Relaxed point defects in IrFe4Co3 (Im-3m)

Each is one defect in a periodic cell, named by the atoms that it adds and removes. Nearby atoms may have rearranged, and its site needn't be the most stable one. Unless it was free, the lattice is the bulk crystal's, which may come from another functional.

Cu in place of one Fe atom (Co24CuFe31Ir8, net moment 146.8 μB), relaxed in r2SCAN:
64
Lattice="5.7925 5.7925 -5.7925 5.7925 5.7925 5.7925 5.7925 -5.7925 5.7925" pbc="T T T"
Fe 4.347 4.345 -4.342
Ir 2.898 2.897 -2.896
Co 5.799 2.896 -2.897
Co 5.77 5.768 -2.873
Fe 7.239 7.237 -1.485
Fe 1.458 1.456 -1.409
Fe 4.35 1.45 -1.448
Fe 7.244 1.45 -1.447
Fe 4.348 4.347 -1.447
Fe 7.244 4.345 -1.445
Ir 5.797 0.004 0.003
Co 8.692 0.005 0.005
Co 2.927 2.925 -0.021
Co 5.798 2.896 0.003
Co 8.691 2.896 0.003
Ir 5.798 5.797 0.002
Co 8.691 5.797 0.003
Co 8.69 8.688 0.002
Fe 4.35 -1.447 1.449
Fe 7.244 -1.446 1.45
Fe 4.31 1.444 1.444
Cu 1.452 1.45 1.45
Fe 7.244 1.45 1.45
Fe 4.35 4.348 1.448
Fe 7.245 4.347 1.449
Fe 10.139 4.348 1.449
Fe 7.244 7.243 1.449
Fe 10.141 7.243 1.45
Fe 1.458 -1.408 1.456
Fe 10.179 1.457 1.456
Ir 2.898 -2.895 2.896
Co 5.798 -2.896 2.896
Co 2.927 -0.02 2.924
Co 5.798 0.004 2.896
Co 8.691 0.004 2.896
Ir 2.914 2.913 2.912
Co 5.797 2.895 2.895
Ir 8.691 2.897 2.896
Co 11.567 2.925 2.924
Co 5.799 5.798 2.897
Co 8.691 5.797 2.896
Co 11.591 5.797 2.896
Fe 4.347 -4.341 4.345
Fe 4.348 -1.446 4.346
Fe 7.244 -1.445 4.344
Fe 4.35 1.449 4.347
Fe 7.245 1.45 4.346
Fe 10.139 1.45 4.347
Fe 4.349 4.347 4.346
Fe 7.246 4.345 4.344
Fe 10.141 4.346 4.346
Fe 13.036 4.348 4.347
Co 5.77 -2.872 5.767
Ir 5.798 0.003 5.796
Co 8.691 0.004 5.796
Co 5.799 2.898 5.797
Co 8.691 2.896 5.796
Co 11.591 2.896 5.796
Ir 5.782 5.781 5.78
Co 8.715 5.768 5.767
Fe 7.239 -1.484 7.236
Fe 7.244 1.45 7.242
Fe 10.141 1.45 7.242
Co 8.69 0.003 8.687

Cu in place of one Co atom (Co23CuFe32Ir8, net moment 148.3 μB), relaxed in r2SCAN:
64
Lattice="5.7925 5.7925 -5.7925 5.7925 5.7925 5.7925 5.7925 -5.7925 5.7925" pbc="T T T"
Fe 4.349 4.346 -4.343
Ir 2.9 2.898 -2.895
Co 5.797 2.899 -2.895
Fe 1.451 1.45 -1.448
Fe 4.349 1.451 -1.447
Fe 7.244 1.451 -1.447
Fe 4.349 4.346 -1.447
Fe 7.244 4.346 -1.447
Fe 7.257 7.233 -1.437
Ir 0.004 0 0
Co 2.9 0.002 0.001
Ir 5.796 0.004 0.003
Co 8.692 0.002 0.001
Co 2.902 2.898 0
Co 5.796 2.898 0.001
Co 8.691 2.898 0
Co 11.589 2.898 0.013
Ir 5.796 5.793 0.003
Co 8.693 5.795 0.001
Co 8.695 8.691 0.003
Fe 1.452 -1.447 1.45
Fe 1.464 1.44 1.44
Fe 10.129 1.441 1.44
Fe 4.349 1.451 1.45
Fe 7.244 1.451 1.45
Fe 10.128 4.356 1.44
Fe 10.141 7.243 1.45
Fe 4.349 -1.446 1.45
Fe 7.244 -1.446 1.45
Fe 4.349 4.346 1.45
Fe 7.244 4.346 1.45
Fe 7.244 7.243 1.45
Ir 2.9 -2.894 2.898
Co 5.797 -2.894 2.898
Co 2.902 0.001 2.898
Co 5.796 0.002 2.898
Co 8.691 0.001 2.898
Co 11.589 0.014 2.898
Co 5.796 2.898 2.898
Ir 8.701 2.898 2.898
Cu 11.589 2.899 2.898
Ir 14.477 2.898 2.898
Co 5.796 5.795 2.898
Co 8.691 5.796 2.898
Co 11.589 5.784 2.898
Fe 4.349 -4.342 4.345
Fe 4.349 -1.446 4.345
Fe 7.244 -1.446 4.345
Fe 4.349 1.451 4.345
Fe 7.244 1.451 4.345
Fe 4.349 4.346 4.345
Fe 7.244 4.346 4.345
Fe 10.129 1.44 4.355
Fe 10.128 4.357 4.356
Fe 13.05 4.357 4.356
Ir 5.796 0.004 5.792
Co 8.692 0.002 5.794
Co 5.796 2.898 5.794
Co 8.691 2.898 5.795
Co 11.589 2.898 5.783
Fe 7.257 -1.436 7.232
Fe 7.244 1.451 7.242
Fe 10.141 1.451 7.243
Co 8.695 0.004 8.69

Cu in place of one Ir atom (Co24CuFe32Ir7, net moment 148.6 μB), relaxed in r2SCAN:
64
Lattice="5.7925 5.7925 -5.7925 5.7925 5.7925 5.7925 5.7925 -5.7925 5.7925" pbc="T T T"
Fe 4.37 4.368 -4.364
Ir 2.9 2.898 -2.895
Co 5.796 2.903 -2.9
Co 5.796 5.795 -2.905
Fe 1.431 1.429 -1.426
Fe 4.347 1.452 -1.448
Fe 7.246 1.452 -1.448
Fe 4.347 4.345 -1.448
Fe 7.246 4.345 -1.448
Fe 7.246 7.244 -1.448
Cu 0.005 0.003 0.002
Co 2.891 0.002 0.001
Ir 5.796 0.002 0.001
Co 8.703 0.002 0.001
Co 2.895 2.894 0.001
Co 5.796 2.898 0.001
Co 8.697 2.894 0.001
Ir 5.797 5.795 0.001
Co 8.693 5.795 0.001
Co 8.697 8.696 0.001
Fe 1.431 -1.425 1.428
Fe 1.431 1.429 1.429
Fe 10.162 1.429 1.428
Fe 4.347 -1.447 1.451
Fe 7.246 -1.447 1.451
Fe 4.347 1.452 1.451
Fe 7.246 1.452 1.451
Fe 4.347 4.345 1.451
Fe 7.246 4.345 1.451
Fe 10.139 4.345 1.451
Fe 7.246 7.244 1.451
Fe 10.139 7.244 1.451
Ir 2.9 -2.894 2.898
Co 5.796 -2.899 2.902
Co 2.895 0.002 2.893
Co 5.796 0.002 2.898
Co 8.697 0.002 2.893
Ir 2.9 2.898 2.898
Co 5.796 2.903 2.902
Ir 8.692 2.898 2.898
Co 11.589 2.894 2.893
Co 5.796 5.795 2.908
Co 8.688 5.795 2.902
Co 11.589 5.795 2.898
Fe 4.347 -1.447 4.344
Fe 7.246 -1.447 4.344
Fe 4.347 1.451 4.344
Fe 7.246 1.451 4.344
Fe 10.139 1.452 4.345
Fe 10.14 4.345 4.344
Fe 13.038 4.345 4.344
Fe 4.37 -4.364 4.367
Fe 4.37 4.368 4.367
Fe 7.223 4.368 4.367
Co 5.796 -2.904 5.794
Ir 5.797 0.002 5.794
Co 8.693 0.002 5.794
Co 5.796 2.908 5.794
Co 8.688 2.903 5.794
Co 11.589 2.898 5.794
Fe 7.246 -1.447 7.243
Fe 7.246 1.451 7.243
Fe 10.139 1.452 7.243
Co 8.697 0.002 8.695
